Relaxed crystal structures

Nd2CuO4 (I4/mmm), relaxed in PBE:
{"group": "I4/mmm", "cell": {"a": 3.977, "c": 12.377}, "sites": [["Nd", "4e", 0, 0, 0.3501], ["Cu", "2a", 0, 0, 0], ["O", "4c", 0, 0.5, 0], ["O", "4d", 0, 0.5, 0.25]]}

CuCo2O4 (Fd-3m), relaxed in PBE:
{"group": "Fd-3m", "origin": 2, "cell": {"a": 8.121}, "sites": [["Cu", "8a", 0.125, 0.125, 0.125], ["Co", "16d", 0.5, 0.5, 0.5], ["O", "32e", 0.2649, 0.2649, 0.2649]]}

CuTa2O6 (Immm), relaxed in PBE:
{"group": "Immm", "cell": {"a": 7.62, "b": 7.64, "c": 7.509}, "sites": [["Cu", "2b", 0, 0.5, 0.5], ["Cu", "2c", 0.5, 0.5, 0], ["Ta", "8k", 0.25, 0.25, 0.25], ["O", "8l", 0, 0.1776, 0.3066], ["O", "8m", 0.3159, 0, 0.1887], ["O", "8n", 0.1965, 0.292, 0]]}

CuVO3 (Im-3), relaxed in PBE:
{"group": "Im-3", "cell": {"a": 7.273}, "sites": [["Cu", "2a", 0, 0, 0], ["Cu", "6b", 0, 0.5, 0.5], ["V", "8c", 0.25, 0.25, 0.25], ["O", "24g", 0, 0.1852, 0.3019]]}

CuCo3O6 (R3), relaxed in PBE:
{"group": "R3", "cell": {"a": 4.859, "c": 13.163}, "sites": [["Cu", "3a", 0, 0, 0.353], ["Co", "3a", 0, 0, 0.1516], ["Co", "3a", 0, 0, 0.6461], ["Co", "3a", 0, 0, 0.8431], ["O", "9b", 0.3105, -0.003, 0.2437], ["O", "9b", 0.6954, -0.0194, 0.7491]]}

CuAl3O6 (R3), relaxed in PBE:
{"group": "R3", "cell": {"a": 4.866, "c": 13.251}, "sites": [["Cu", "3a", 0, 0, 0.351], ["Al", "3a", 0, 0, 0.1486], ["Al", "3a", 0, 0, 0.6477], ["Al", "3a", 0, 0, 0.8505], ["O", "9b", 0.3098, -0.0066, 0.2452], ["O", "9b", 0.6938, -0.018, 0.7492]]}

CuNi4O5 (I4/m), relaxed in PBE:
{"group": "I4/m", "cell": {"a": 6.73, "c": 4.142}, "sites": [["Cu", "2a", 0, 0, 0], ["Ni", "8h", 0.3974, 0.1996, 0], ["O", "2b", 0, 0, 0.5], ["O", "8h", 0.1053, 0.3116, 0]]}

Cu3Co4O12 (Im-3), relaxed in PBE:
{"group": "Im-3", "cell": {"a": 7.107}, "sites": [["Cu", "6b", 0, 0.5, 0.5], ["Co", "8c", 0.25, 0.25, 0.25], ["O", "24g", 0, 0.1821, 0.312]]}

Cu3Co4O12 (Im-3), no spin, relaxed in PBE:
{"group": "Im-3", "cell": {"a": 7.071}, "sites": [["Cu", "6b", 0, 0.5, 0.5], ["Co", "8c", 0.25, 0.25, 0.25], ["O", "24g", 0, 0.1825, 0.3129]]}
